Relaxed point defects in MgZn2Se3 (Cc)

Each is one defect in a periodic cell, named by the atoms that it adds and removes. Nearby atoms may have rearranged, and its site needn't be the most stable one. Unless it was free, the lattice is the bulk crystal's, which may come from another functional.

Sb in place of one Mg atom (Mg7SbSe24Zn16, charge +3), relaxed in HSE06:
48
Lattice="-5.8589 6.1195 6.6437 -5.8589 -6.1195 6.6437 8.2437 6.1195 6.6473" pbc="T T T"
Mg -1.138 -1.017 3.424
Zn -1.135 3.036 3.481
Se -2.372 1.066 4.121
Se 1.169 3.012 4.215
Zn -2.283 4.957 6.543
Zn -2.283 -2.954 6.56
Zn -5.738 -0.892 6.567
Zn -5.735 2.892 6.562
Zn 4.576 5.128 6.606
Sb -5.85 -5.068 6.656
Mg -2.255 1.041 6.673
Zn 1.193 3.059 6.69
Se -3.498 -1.059 7.435
Se 7.083 5.044 7.402
Se -0.024 5.064 7.405
Se -3.515 3.109 7.504
Se 3.536 3.109 7.522
Se 0.155 1.005 7.552
Mg 0.001 5.084 9.931
Mg -3.499 -1.035 9.975
Zn -6.954 1.005 9.953
Zn -0.142 1.001 9.967
Zn -3.505 3.078 9.976
Zn 3.635 3.232 9.958
Zn 3.553 7.143 9.979
Zn -3.547 7.126 10.144
Se -4.667 1.079 10.736
Se -1.194 7.19 10.688
Se -8.12 -1.013 10.754
Se -1.094 -1.044 10.835
Se 2.36 1.086 10.781
Se -8.198 2.972 10.77
Se -1.183 3.012 10.809
Se 2.406 5.128 10.799
Se 2.308 9.091 10.799
Se -4.61 5.079 10.854
Zn -1.291 3.006 13.228
Mg -1.147 7.158 13.224
Mg -4.68 1.045 13.264
Zn -4.652 5.073 13.322
Se -9.321 1.009 14.131
Se -5.893 3.109 14.134
Se 1.206 3.128 14.131
Se -2.306 5.05 14.079
Se 1.249 7.125 14.133
Se -2.276 1.011 14.168
Zn -5.869 3.068 16.587
Mg -2.265 4.96 16.596

Sb in place of one Mg atom (Mg7SbSe24Zn16, charge +2, atomic moments summing to 0.7 μB), loosely relaxed in HSE06:
48
Lattice="-5.8589 6.1195 6.6437 -5.8589 -6.1195 6.6437 8.2437 6.1195 6.6473" pbc="T T T"
Mg -1.156 -1.041 3.397
Zn -1.154 3.069 3.427
Se -2.362 1.072 4.099
Se 1.161 2.995 4.186
Zn -2.276 -3.003 6.601
Zn -5.782 -0.941 6.595
Mg -2.302 1.041 6.649
Zn -5.778 2.942 6.588
Zn -2.274 5.011 6.597
Zn 4.613 5.11 6.614
Sb -5.846 -5.071 6.67
Zn 1.191 3.034 6.663
Se -3.509 -1.079 7.424
Se 0.012 5.044 7.413
Se 7.016 4.967 7.429
Se 0.104 1.006 7.517
Se -3.525 3.124 7.496
Se 3.519 3.108 7.508
Mg 0.016 5.08 9.945
Mg -3.503 -1.04 9.966
Zn -6.977 1.009 9.963
Zn -0.087 1.004 9.956
Zn -3.506 3.083 9.969
Zn 3.602 3.173 9.956
Zn 3.557 7.135 9.972
Zn -3.504 7.13 10.082
Se -4.674 1.08 10.736
Se 2.351 1.08 10.713
Se -1.162 7.196 10.727
Se -8.135 -1.002 10.798
Se -1.095 -1.031 10.826
Se -8.221 2.968 10.801
Se -1.183 3.001 10.807
Se -4.613 5.097 10.83
Se 2.423 5.115 10.809
Se 2.332 9.097 10.804
Zn -1.255 3.023 13.242
Mg -4.671 1.044 13.269
Zn -4.658 5.097 13.3
Mg -1.13 7.161 13.261
Se -5.86 3.125 14.138
Se -2.324 5.055 14.067
Se 1.27 7.127 14.143
Se -9.199 1.007 14.17
Se -2.264 1.009 14.154
Se 1.131 3.205 14.158
Zn -5.848 3.078 16.598
Mg -2.274 4.995 16.589

Sb in place of one Mg atom (Mg7SbSe24Zn16, charge +1), relaxed in HSE06:
48
Lattice="-5.8589 6.1195 6.6437 -5.8589 -6.1195 6.6437 8.2437 6.1195 6.6473" pbc="T T T"
Mg -1.189 -1.049 3.377
Zn -1.189 3.089 3.396
Se -2.386 1.077 4.087
Se 1.141 2.983 4.165
Sb -5.831 -5.059 6.642
Zn -5.841 -0.985 6.626
Mg -2.377 1.039 6.627
Zn -5.833 2.997 6.615
Zn 1.185 3.011 6.639
Zn -2.26 5.044 6.645
Zn 4.606 5.114 6.601
Se -3.538 -1.096 7.417
Se 0.042 5.019 7.426
Se 0.031 1.011 7.461
Se -3.549 3.139 7.492
Se 3.503 3.117 7.485
Se 6.946 4.955 7.451
Zn -0.083 1.015 9.906
Zn 3.562 3.142 9.941
Mg -3.532 -1.043 9.957
Zn -7.009 1.018 9.978
Zn -3.529 3.093 9.962
Mg 0.009 5.082 9.96
Zn 3.531 7.134 9.967
Zn -3.463 7.131 10.065
Se 2.316 1.072 10.576
Se -4.692 1.083 10.743
Se -8.155 -0.993 10.835
Se -1.121 -1.011 10.805
Se -8.252 2.972 10.825
Se -1.206 2.998 10.795
Se -4.633 5.114 10.815
Se 2.416 5.109 10.823
Se -1.133 7.206 10.776
Se 2.332 9.111 10.813
Zn -1.266 3.034 13.24
Mg -4.694 1.045 13.279
Zn -8.135 3.078 13.285
Zn -4.677 5.122 13.285
Mg -1.112 7.168 13.304
Se -2.349 5.065 14.047
Se -2.291 1.014 14.144
Se -5.843 3.149 14.147
Se -9.078 1 14.235
Se 1.045 3.235 14.183
Se 1.289 7.135 14.16
Zn -5.847 3.094 16.611
Mg -2.287 5.021 16.571

Sb in place of one Mg atom (Mg7SbSe24Zn16, atomic moments summing to 0.5 μB), relaxed in HSE06:
48
Lattice="-5.8589 6.1195 6.6437 -5.8589 -6.1195 6.6437 8.2437 6.1195 6.6473" pbc="T T T"
Mg -1.197 -1.059 3.245
Zn -1.225 3.064 3.419
Se -2.403 1.037 4.095
Se 1.123 2.958 4.17
Sb -5.496 -4.481 6.406
Mg -2.413 1.012 6.627
Zn 1.206 2.991 6.644
Zn 4.76 5.098 6.645
Zn -2.278 5 6.676
Se -3.555 -1.119 7.44
Se 0 1.004 7.439
Se 0.041 4.988 7.44
Se 7.059 5.133 7.38
Se -3.577 3.103 7.5
Se 3.523 3.129 7.453
Zn -0.097 0.975 9.893
Zn 3.547 3.101 9.913
Mg -3.54 -1.066 9.978
Zn -7.036 1.019 9.987
Zn -3.537 3.073 9.967
Mg 0.007 5.058 9.976
Zn 3.512 7.116 9.966
Zn -3.475 7.095 10.083
Se 2.303 1.027 10.435
Se -1.134 -1.035 10.813
Se -4.71 1.06 10.759
Se -8.256 2.987 10.826
Se -1.213 2.969 10.802
Se -4.662 5.085 10.82
Se 2.411 5.08 10.833
Se -1.133 7.183 10.798
Se 2.324 9.081 10.84
Se -8.17 -1.001 10.867
Mg -4.698 1.017 13.295
Zn -1.293 3.004 13.259
Zn -8.135 3.051 13.297
Zn -4.69 5.116 13.286
Zn 2.363 5.13 13.302
Mg -1.109 7.156 13.329
Zn 2.32 9.229 13.322
Se -2.368 5.056 14.044
Se -2.3 0.97 14.144
Se -5.833 3.134 14.153
Se 1.286 7.163 14.175
Se -8.997 0.964 14.289
Se 0.953 3.32 14.253
Zn -5.845 3.081 16.62
Mg -2.299 4.98 16.578

Sb in place of one Mg atom (Mg7SbSe24Zn16, charge -1), relaxed in HSE06:
48
Lattice="-5.8589 6.1195 6.6437 -5.8589 -6.1195 6.6437 8.2437 6.1195 6.6473" pbc="T T T"
Mg -1.172 -0.997 3.377
Zn -1.087 3.183 3.566
Se -2.376 1.13 4.089
Se 1.242 2.98 4.234
Mg -2.384 1.069 6.617
Zn 4.627 5.031 6.642
Zn -5.809 -0.92 6.74
Zn 1.217 2.988 6.689
Zn -2.305 5.21 6.771
Se -3.482 -1.065 7.438
Se 0.029 0.966 7.376
Se 0.047 5.002 7.449
Se 3.525 3.034 7.505
Se -3.553 3.172 7.46
Se 6.934 5.042 7.478
Zn -0.002 0.998 9.825
Zn -3.561 3.109 9.917
Mg -3.502 -1.033 9.973
Zn -7.038 1.048 9.978
Zn 3.569 3.059 9.976
Mg 0.046 5.074 9.983
Zn -3.405 7.125 9.951
Zn 3.52 7.107 9.996
Se 2.373 0.965 10.401
Se -4.7 1.088 10.744
Se -1.223 2.969 10.65
Se -1.092 -1.007 10.814
Se -4.617 5.13 10.801
Se -1.099 7.192 10.806
Se 2.358 9.129 10.792
Se -8.232 3.025 10.857
Se 2.441 5.063 10.896
Se -8.154 -0.927 10.953
Zn -0.856 2.477 13.034
Sb 1.604 1.372 13.052
Zn 2.394 9.255 13.25
Mg -4.731 1.041 13.286
Zn -4.579 5.087 13.282
Mg -1.149 7.021 13.341
Zn -8.189 2.973 13.355
Se -2.269 4.821 13.91
Se -5.858 3.151 14.145
Se 1.279 7.258 14.149
Se -2.358 0.91 14.176
Se -9.297 1.028 14.205
Se 0.952 3.648 14.516
Mg -2.184 4.969 16.428
Zn -5.838 3.087 16.609

Sb in place of one Mg atom (Mg7SbSe24Zn16, charge -3), loosely relaxed in HSE06:
48
Lattice="-5.8589 6.1195 6.6437 -5.8589 -6.1195 6.6437 8.2437 6.1195 6.6473" pbc="T T T"
Mg -1.138 -0.958 3.081
Se -2.382 1.081 4.017
Se 1.128 2.947 4.092
Zn -2.766 -3.289 6.397
Zn -2.577 5.114 6.443
Mg -2.397 1.013 6.569
Zn 1.179 2.962 6.56
Zn 4.67 5.071 6.612
Se 0.015 4.926 7.234
Se 6.971 5.099 7.235
Se -3.585 -1.106 7.322
Se -3.605 3.073 7.45
Se -0.003 0.987 7.465
Se 3.445 3.117 7.474
Se -2.311 6.773 8.473
Zn -7.017 -3.107 9.662
Mg -0.246 5.264 9.758
Mg -3.537 -1.076 9.867
Zn -3.526 3.131 9.927
Zn 3.459 3.119 9.945
Zn 3.503 7.137 9.915
Zn -6.983 1.036 9.985
Zn 0.015 1.106 9.958
Zn -3.355 7.074 10.525
Se -8.024 -1.094 10.626
Se -8.211 3.086 10.594
Se 2.288 5.153 10.716
Se -1.15 -0.958 10.756
Se -4.653 1.079 10.754
Se 2.292 1.166 10.773
Se -1.227 3.096 10.78
Se 2.366 9.154 10.796
Se -4.711 5.061 10.931
Se -0.92 7.299 11.21
Zn 2.284 5.004 13.208
Mg -4.748 1.024 13.308
Zn -1.161 3.109 13.301
Zn 2.269 9.195 13.286
Zn -4.76 5 13.405
Sb -10.231 0.861 13.451
Mg -1.079 7.137 13.664
Se 1.162 2.977 13.905
Se -2.311 1.031 14.085
Se -6.013 3.08 14.151
Se -2.419 5.038 14.185
Se 1.372 7.087 14.191
Zn -5.852 3.11 16.619
Mg -2.291 5.203 16.783

Sb in place of one Mg atom (Mg7SbSe24Zn16, charge -2, atomic moments summing to 0.5 μB), relaxed in HSE06:
48
Lattice="-5.8589 6.1195 6.6437 -5.8589 -6.1195 6.6437 8.2437 6.1195 6.6473" pbc="T T T"
Mg -1.158 -1.007 3.235
Se -2.379 1.08 4.066
Se 1.143 2.938 4.143
Zn -3.114 -3.245 6.435
Mg -2.396 1.015 6.592
Zn 1.192 2.979 6.619
Zn -2.474 5.071 6.608
Zn 4.696 5.116 6.647
Se -3.608 -1.08 7.413
Se 0 0.988 7.431
Se 3.498 3.119 7.434
Se 0.04 4.946 7.372
Se 6.978 5.094 7.385
Se -3.588 3.085 7.513
Se -2.485 7.105 7.978
Zn -7.023 -3.073 9.803
Zn -0.133 1.044 9.899
Zn 3.532 3.105 9.893
Mg 0.005 5.103 9.906
Mg -3.526 -1.085 9.958
Zn -6.989 1.013 9.999
Zn -3.53 3.096 9.99
Zn 3.522 7.142 9.956
Zn -3.376 7.091 10.207
Se 2.223 1.129 10.472
Se -8.22 3.021 10.722
Se -8.055 -1.061 10.782
Se -1.129 -1.015 10.803
Se -4.669 1.061 10.794
Se -1.222 3.041 10.828
Se 2.417 5.105 10.814
Se -4.638 5.103 10.876
Se 2.375 9.137 10.855
Se -0.999 7.22 10.953
Sb -10.596 0.83 12.927
Zn -1.144 3.048 13.344
Zn 2.274 5.011 13.311
Zn 2.296 9.226 13.335
Mg -4.76 1.066 13.358
Zn -4.622 5.062 13.384
Mg -1.067 7.157 13.451
Se 1.166 2.987 14.038
Se -2.317 1.016 14.133
Se -5.879 3.186 14.147
Se -2.3 5.059 14.145
Se 1.334 7.119 14.196
Zn -5.784 3.106 16.568
Mg -2.281 5.137 16.724

Rh in place of one Mg atom (Mg7RhSe24Zn16, charge +1, atomic moments summing to 1.7 μB), loosely relaxed in r2SCAN:
48
Lattice="-5.8589 6.1195 6.6437 -5.8589 -6.1195 6.6437 8.2437 6.1195 6.6473" pbc="T T T"
Mg -1.139 -1.036 3.284
Se -2.334 1.078 4.072
Se 1.156 2.993 4.191
Rh -5.831 -5.067 6.637
Zn -5.799 -0.948 6.609
Mg -2.276 1.045 6.63
Zn -5.816 2.957 6.609
Zn -2.344 5.073 6.62
Zn 4.734 5.114 6.635
Zn 1.195 3.052 6.667
Se -3.498 -1.068 7.405
Se -0.018 5.054 7.408
Se 0.139 1.001 7.527
Se -3.526 3.115 7.487
Se 3.523 3.141 7.545
Zn -6.992 -3.055 9.96
Mg -3.512 -1.04 9.953
Zn -7.01 1.005 9.969
Zn -0.063 1.009 9.978
Zn -3.518 3.086 9.959
Zn 3.552 3.13 10.021
Mg 0.008 5.081 9.953
Zn -3.511 7.131 10.04
Zn 3.584 7.136 9.958
Se -4.692 1.085 10.734
Se -1.184 7.2 10.747
Se -8.135 -1.024 10.788
Se -1.104 -1.032 10.826
Se 2.269 1.113 10.849
Se -8.228 2.982 10.796
Se -1.205 2.998 10.82
Se -4.612 5.097 10.838
Se 2.426 5.139 10.81
Se 2.326 9.071 10.806
Mg -4.652 1.045 13.275
Zn -8.205 3.047 13.269
Zn -1.125 3.008 13.276
Zn -4.648 5.066 13.308
Mg -1.163 7.155 13.298
Se 1.287 11.179 13.957
Se -2.229 1.003 14.143
Se -5.892 3.111 14.142
Se 1.277 3.11 14.058
Se -2.312 5.01 14.106
Se -9.361 1.008 14.166
Se 1.255 7.122 14.153
Zn -5.854 3.074 16.606
Mg -2.33 5.052 16.664

Rh in place of one Mg atom (Mg7RhSe24Zn16, charge +3), loosely relaxed in r2SCAN:
48
Lattice="-5.8589 6.1195 6.6437 -5.8589 -6.1195 6.6437 8.2437 6.1195 6.6473" pbc="T T T"
Mg -1.139 -0.989 3.362
Zn -1.142 3.015 3.42
Se -2.379 1.075 4.14
Se 1.157 2.982 4.196
Rh -5.793 -5.064 6.61
Zn -2.32 -3.004 6.566
Zn -5.779 -0.938 6.594
Zn -5.779 2.945 6.59
Zn -2.314 5.011 6.552
Zn 4.653 5.156 6.63
Mg -2.271 1.042 6.7
Zn 1.187 3.057 6.676
Se 7.151 5.219 7.333
Se -3.512 -1.087 7.419
Se -0.031 5.058 7.395
Se -3.53 3.139 7.498
Se 3.539 3.147 7.529
Se 0.177 0.997 7.556
Zn -6.972 1.012 9.941
Mg -0.01 5.078 9.94
Mg -3.5 -1.046 9.97
Zn -0.065 1.005 9.994
Zn -3.508 3.079 9.968
Zn 3.6 3.194 9.986
Zn 3.546 7.146 10.019
Zn -3.543 7.118 10.073
Se -8.106 -1.022 10.742
Se -4.674 1.084 10.72
Se -1.209 7.205 10.692
Se -1.08 -1.025 10.846
Se -8.208 2.983 10.759
Se -1.184 2.985 10.827
Se -4.604 5.084 10.841
Se 2.404 5.118 10.819
Se 2.3 9.097 10.817
Se 2.347 1.118 10.877
Mg -4.68 1.051 13.256
Zn -1.221 2.968 13.258
Zn -4.642 5.06 13.309
Mg -1.162 7.155 13.252
Se -9.415 1.01 14.087
Se 1.273 2.947 14.091
Se -5.905 3.116 14.139
Se -2.293 5.006 14.081
Se 1.254 7.125 14.134
Se -2.268 1.002 14.197
Zn -5.868 3.076 16.6
Mg -2.289 5 16.624

Rh in place of one Mg atom (Mg7RhSe24Zn16, charge -1, atomic moments summing to 1.7 μB), loosely relaxed in r2SCAN:
48
Lattice="-5.8589 6.1195 6.6437 -5.8589 -6.1195 6.6437 8.2437 6.1195 6.6473" pbc="T T T"
Mg -1.146 -1.057 3.266
Se -2.317 1.092 4.06
Se 1.159 2.993 4.171
Zn -5.825 -0.975 6.623
Mg -2.285 1.047 6.614
Zn -5.84 2.945 6.629
Zn 1.194 3.033 6.642
Zn 4.781 5.058 6.647
Zn -2.369 5.157 6.668
Se -3.492 -1.066 7.396
Se -0.001 5.049 7.407
Se 0.11 1.006 7.525
Se -3.515 3.116 7.482
Se 3.5 3.123 7.512
Zn -7.015 -2.986 9.919
Mg -3.487 -1.045 9.942
Zn -3.506 7.137 9.907
Zn 3.596 7.137 9.93
Zn -7.04 1.023 9.969
Zn 0.093 1.025 10.014
Zn 3.524 3.04 10.006
Zn -3.501 3.09 9.953
Mg 0.042 5.076 9.957
Se -4.691 1.08 10.729
Se -1.177 7.196 10.73
Se -8.146 -0.996 10.834
Se -1.073 -1.019 10.81
Se -8.232 2.993 10.817
Se -1.181 2.995 10.816
Se -4.602 5.109 10.825
Se 2.464 5.129 10.798
Se 2.36 9.081 10.797
Se 2.359 1.096 10.887
Mg -4.63 1.044 13.28
Zn -8.241 2.979 13.295
Zn -1.074 3.053 13.3
Zn -4.658 5.09 13.296
Mg -1.162 7.156 13.285
Rh 2.188 1.019 13.459
Se 1.228 11.012 14.033
Se -9.43 1.011 14.106
Se -2.201 0.999 14.11
Se -5.882 3.113 14.13
Se 1.225 3.234 14.123
Se -2.337 5.029 14.093
Se 1.25 7.107 14.148
Zn -5.823 3.074 16.604
Mg -2.337 5.121 16.662

Rh in place of one Mg atom (Mg7RhSe24Zn16, charge -3), loosely relaxed in r2SCAN:
48
Lattice="-5.8589 6.1195 6.6437 -5.8589 -6.1195 6.6437 8.2437 6.1195 6.6473" pbc="T T T"
Mg -0.649 -0.183 2.732
Se -2.36 1.138 4.127
Se 1.132 2.975 4.175
Zn 1.168 2.988 6.635
Zn 4.698 4.972 6.6
Mg -2.362 1.008 6.659
Zn -2.346 5.175 6.711
Rh -5.885 -5.254 7.109
Se -3.54 -1.136 7.387
Se 0.039 5.023 7.431
Se 0.054 0.984 7.528
Se -3.54 3.129 7.494
Se 3.438 3.058 7.526
Zn -7.101 -2.934 9.913
Mg -3.528 -1.072 9.917
Zn 3.587 7.062 9.925
Zn -3.412 7.164 9.919
Zn 0.166 1.024 10.047
Zn -7.083 1.131 9.996
Zn -3.49 3.094 9.964
Mg 0.067 5.049 9.984
Zn 3.604 2.942 10.064
Se -1.109 -1.022 10.748
Se -4.69 1.074 10.733
Se -8.146 3.163 10.748
Se -1.172 2.98 10.847
Se -4.529 5.138 10.843
Se 2.471 5.061 10.829
Se -1.085 7.205 10.779
Se 2.399 9.059 10.759
Se -8.146 -0.93 10.873
Se 2.368 1.08 11.019
Zn -8.217 2.94 13.18
Mg -4.618 1.029 13.287
Zn 2.314 4.969 13.336
Zn -4.657 5.101 13.3
Mg -1.13 7.149 13.328
Zn 2.354 9.06 13.265
Zn -1.049 3.053 13.369
Se 1.113 10.971 13.868
Se -2.206 0.955 14.102
Se -5.846 3.11 14.119
Se -2.355 5.044 14.124
Se -9.328 1.019 14.16
Se 1.228 2.984 14.159
Se 1.266 7.045 14.168
Zn -5.78 3.094 16.59
Mg -2.345 5.164 16.708

Rh in place of one Mg atom (Mg7RhSe24Zn16, charge -2, atomic moments summing to 0.9 μB), loosely relaxed in r2SCAN:
48
Lattice="-5.8589 6.1195 6.6437 -5.8589 -6.1195 6.6437 8.2437 6.1195 6.6473" pbc="T T T"
Mg -0.712 -0.229 2.788
Se -2.364 1.161 4.136
Se 1.14 2.988 4.2
Zn 4.747 4.993 6.596
Zn -5.858 -1.081 6.651
Mg -2.307 1.006 6.665
Zn 1.185 3.012 6.66
Zn -2.397 5.181 6.711
Rh -6.078 -5.243 7.096
Se -3.511 -1.113 7.405
Se -0.007 5.037 7.425
Se 0.102 0.977 7.525
Se -3.522 3.104 7.496
Se 3.476 3.087 7.525
Mg -3.513 -1.063 9.938
Zn 3.594 7.067 9.916
Zn -3.421 7.165 9.946
Zn -7.081 -2.913 9.989
Zn 0.158 1.014 10.021
Zn -7.069 1.148 10
Zn -3.49 3.085 9.968
Mg 0.063 5.053 9.976
Zn 3.612 2.97 10.059
Se -4.687 1.076 10.735
Se 2.399 9.056 10.738
Se -1.086 -1.024 10.763
Se -1.159 2.972 10.833
Se -8.153 3.165 10.764
Se -4.54 5.131 10.834
Se 2.471 5.075 10.815
Se -1.104 7.206 10.758
Se -8.155 -0.901 10.879
Se 2.369 1.083 10.959
Zn -8.265 2.94 13.188
Zn 2.423 8.972 13.213
Mg -4.629 1.029 13.285
Zn -1.033 3.01 13.332
Zn -4.647 5.068 13.295
Mg -1.139 7.15 13.311
Se 1.158 10.835 13.943
Se -2.196 0.948 14.094
Se -5.886 3.096 14.115
Se -2.317 5.005 14.093
Se -9.444 1.019 14.169
Se 1.244 3.117 14.211
Se 1.268 7.042 14.161
Zn -5.787 3.088 16.583
Mg -2.338 5.153 16.672

Rh in place of one Mg atom (Mg7RhSe24Zn16, atomic moments summing to 2.5 μB), loosely relaxed in r2SCAN:
48
Lattice="-5.8589 6.1195 6.6437 -5.8589 -6.1195 6.6437 8.2437 6.1195 6.6473" pbc="T T T"
Mg -1.153 -1.029 3.305
Se -2.351 1.083 4.104
Se 1.154 2.983 4.177
Rh -5.84 -5.076 6.634
Zn -5.847 -1.017 6.645
Zn -5.853 3.016 6.636
Zn 1.196 3.031 6.646
Zn -2.325 5.092 6.636
Zn 4.729 5.115 6.649
Mg -2.316 1.044 6.65
Se -3.517 -1.083 7.412
Se 0.005 5.037 7.414
Se 7.075 5.048 7.394
Se 0.104 1.006 7.516
Se -3.536 3.131 7.496
Se 3.518 3.137 7.503
Zn -7.02 -3.04 9.962
Mg -3.497 -1.05 9.958
Zn -7.019 1.012 9.962
Zn 0.035 1.018 9.987
Zn -3.504 3.09 9.965
Zn 3.559 3.101 9.977
Mg 0.022 5.07 9.961
Zn -3.507 7.134 9.962
Zn 3.567 7.126 9.981
Se -4.688 1.081 10.731
Se -1.176 7.201 10.729
Se -8.13 -1.014 10.808
Se -1.084 -1.01 10.825
Se 2.369 1.093 10.758
Se -8.221 2.99 10.8
Se -1.186 2.983 10.825
Se -4.606 5.109 10.829
Se 2.434 5.111 10.826
Se 2.335 9.09 10.815
Mg -4.663 1.045 13.277
Zn -8.198 3.034 13.271
Zn -1.131 3.009 13.298
Zn -4.655 5.095 13.296
Mg -1.151 7.157 13.282
Se -9.313 1.005 14.125
Se -5.879 3.127 14.138
Se 1.2 3.108 14.134
Se -2.321 5.021 14.073
Se 1.262 7.122 14.146
Se -2.257 1.004 14.158
Zn -5.842 3.086 16.608
Mg -2.308 5.063 16.625

Rh in place of one Mg atom (Mg7RhSe24Zn16, charge +2, atomic moments summing to 0.8 μB), loosely relaxed in r2SCAN:
48
Lattice="-5.8589 6.1195 6.6437 -5.8589 -6.1195 6.6437 8.2437 6.1195 6.6473" pbc="T T T"
Mg -1.141 -1.024 3.316
Zn -1.138 3.056 3.366
Se -2.339 1.079 4.1
Se 1.155 2.991 4.195
Zn -2.353 -3.026 6.591
Zn -5.786 -0.931 6.603
Zn -5.792 2.918 6.6
Zn -2.346 5.041 6.578
Zn 4.713 5.115 6.642
Mg -2.251 1.045 6.665
Zn 1.179 3.061 6.676
Se -3.501 -1.06 7.417
Se -0.038 5.067 7.399
Se -3.522 3.116 7.494
Se 3.521 3.141 7.537
Se 0.177 0.998 7.57
Zn -6.987 1.013 9.944
Mg 0.001 5.083 9.944
Mg -3.498 -1.042 9.965
Zn -0.039 1.009 10.023
Zn -3.507 3.08 9.964
Zn 3.578 3.17 10.006
Zn -3.559 7.126 10.025
Zn 3.579 7.14 9.985
Se -4.68 1.084 10.726
Se -1.222 7.203 10.691
Se -8.125 -1.013 10.764
Se -1.081 -1.029 10.844
Se -8.218 2.981 10.779
Se -1.185 2.994 10.83
Se -4.611 5.089 10.836
Se 2.417 5.14 10.813
Se 2.315 9.073 10.807
Se 2.353 1.122 10.908
Mg -4.655 1.05 13.267
Rh 2.361 1.049 13.314
Zn -1.163 2.994 13.275
Zn -4.649 5.059 13.308
Mg -1.177 7.155 13.257
Se 1.32 11.176 13.965
Se -9.449 1.014 14.073
Se -5.912 3.108 14.138
Se 1.298 3.098 14.075
Se -2.306 5.007 14.095
Se 1.241 7.116 14.133
Se -2.225 0.995 14.164
Zn -5.86 3.073 16.601
Mg -2.313 5.025 16.649

Rh in place of one Mg atom (Mg7RhSe24Zn16, charge +3), relaxed in HSE06:
48
Lattice="-5.8589 6.1195 6.6437 -5.8589 -6.1195 6.6437 8.2437 6.1195 6.6473" pbc="T T T"
Mg -1.132 -0.978 3.366
Zn -1.136 3.007 3.437
Se -2.38 1.066 4.149
Se 1.164 2.997 4.2
Zn -2.309 4.987 6.535
Rh -5.791 -5.066 6.609
Zn -2.312 -2.984 6.553
Zn -5.768 -0.933 6.59
Zn -5.765 2.936 6.582
Zn 4.629 5.156 6.622
Mg -2.262 1.038 6.704
Zn 1.193 3.064 6.683
Se 7.163 5.26 7.326
Se -3.509 -1.077 7.434
Se -0.035 5.069 7.403
Se -3.525 3.126 7.503
Se 3.547 3.131 7.532
Se 0.179 1.002 7.563
Zn -6.963 1.01 9.932
Mg -0.01 5.084 9.939
Mg -3.498 -1.04 9.976
Zn -0.085 1.004 9.997
Zn -3.503 3.075 9.977
Zn 3.611 3.204 9.987
Zn 3.541 7.145 10.017
Zn -3.556 7.121 10.083
Se -8.113 -1.023 10.727
Se -4.67 1.077 10.73
Se -8.193 2.993 10.747
Se -1.215 7.193 10.691
Se -1.086 -1.033 10.844
Se -1.176 3 10.826
Se -4.611 5.082 10.843
Se 2.392 5.117 10.817
Se 2.296 9.106 10.811
Se 2.352 1.111 10.915
Mg -1.158 7.152 13.244
Mg -4.682 1.045 13.257
Zn -1.238 2.971 13.252
Zn -4.647 5.061 13.316
Se -9.449 1.009 14.064
Se 1.292 2.907 14.078
Se -5.904 3.102 14.134
Se -2.291 5.018 14.091
Se 1.249 7.126 14.123
Se -2.28 1.005 14.197
Zn -5.876 3.068 16.594
Mg -2.286 4.997 16.626

Rh in place of one Mg atom (Mg7RhSe24Zn16, charge +2, atomic moments summing to 0.8 μB), relaxed in HSE06:
48
Lattice="-5.8589 6.1195 6.6437 -5.8589 -6.1195 6.6437 8.2437 6.1195 6.6473" pbc="T T T"
Mg -1.132 -1.017 3.311
Zn -1.132 3.049 3.361
Se -2.336 1.071 4.102
Se 1.16 3.007 4.197
Zn -2.354 -3.021 6.581
Zn -5.78 -0.922 6.598
Zn -5.785 2.918 6.593
Zn -2.353 5.031 6.569
Zn 4.708 5.112 6.641
Mg -2.239 1.042 6.662
Zn 1.185 3.067 6.681
Se -3.497 -1.051 7.423
Se -0.046 5.076 7.404
Se -3.517 3.101 7.493
Se 3.53 3.129 7.543
Se 0.176 1.003 7.576
Zn -6.986 1.011 9.944
Mg 0.002 5.091 9.942
Mg -3.491 -1.034 9.967
Zn -0.045 1.009 10.029
Zn -3.501 3.076 9.969
Zn 3.582 3.169 10.013
Zn -3.574 7.128 10.032
Zn 3.578 7.141 9.974
Se -4.678 1.078 10.735
Se -1.229 7.194 10.692
Se -8.129 -1.019 10.755
Se -1.082 -1.037 10.843
Se -8.207 2.993 10.769
Se -1.175 3.008 10.826
Se -4.616 5.085 10.84
Se 2.411 5.14 10.807
Se 2.317 9.081 10.8
Se 2.359 1.112 10.963
Mg -4.655 1.044 13.269
Rh 2.34 1.043 13.332
Zn -1.162 3.002 13.27
Zn -4.654 5.06 13.316
Mg -1.177 7.151 13.251
Se 1.333 11.193 13.959
Se -9.5 1.014 14.054
Se -5.915 3.095 14.129
Se 1.322 3.082 14.054
Se -2.306 5.016 14.108
Se 1.234 7.12 14.129
Se -2.231 1 14.156
Zn -5.862 3.063 16.594
Mg -2.31 5.027 16.656

Rh in place of one Mg atom (Mg7RhSe24Zn16, charge +1, atomic moments summing to 1.6 μB), loosely relaxed in HSE06:
48
Lattice="-5.8589 6.1195 6.6437 -5.8589 -6.1195 6.6437 8.2437 6.1195 6.6473" pbc="T T T"
Mg -1.135 -1.029 3.269
Se -2.334 1.072 4.068
Se 1.159 2.997 4.188
Rh -5.83 -5.08 6.648
Zn -2.354 -3.071 6.629
Zn -5.805 -0.962 6.613
Mg -2.274 1.041 6.625
Zn -5.814 2.974 6.61
Zn -2.355 5.078 6.622
Zn 4.743 5.108 6.638
Zn 1.197 3.059 6.67
Se 7.162 5.091 7.301
Se -3.503 -1.057 7.411
Se -0.026 5.061 7.414
Se 0.129 1.006 7.525
Se -3.521 3.102 7.488
Se 3.531 3.13 7.545
Zn -6.989 -3.062 9.943
Mg -3.508 -1.038 9.954
Zn -7.015 1.009 9.965
Zn -0.062 1.011 9.981
Zn -3.514 3.084 9.964
Zn 3.545 3.115 10.027
Mg 0.011 5.086 9.954
Zn -3.517 7.128 10.026
Zn 3.577 7.138 9.954
Se -4.693 1.078 10.737
Se -8.138 -1.031 10.787
Se -1.105 -1.035 10.826
Se -8.226 2.998 10.795
Se -1.194 3.008 10.816
Se -4.622 5.097 10.837
Se 2.423 5.133 10.812
Se -1.186 7.192 10.752
Se 2.334 9.087 10.805
Se 2.261 1.105 10.908
Mg -4.648 1.039 13.277
Zn -1.12 3.018 13.274
Zn -4.651 5.068 13.311
Mg -1.153 7.151 13.298
Se 1.296 3.067 14.029
Se -2.223 1.005 14.135
Se -5.891 3.101 14.137
Se -2.313 5.021 14.119
Se 1.264 7.128 14.146
Se -9.399 1.011 14.151
Zn -5.851 3.068 16.607
Mg -2.331 5.069 16.673
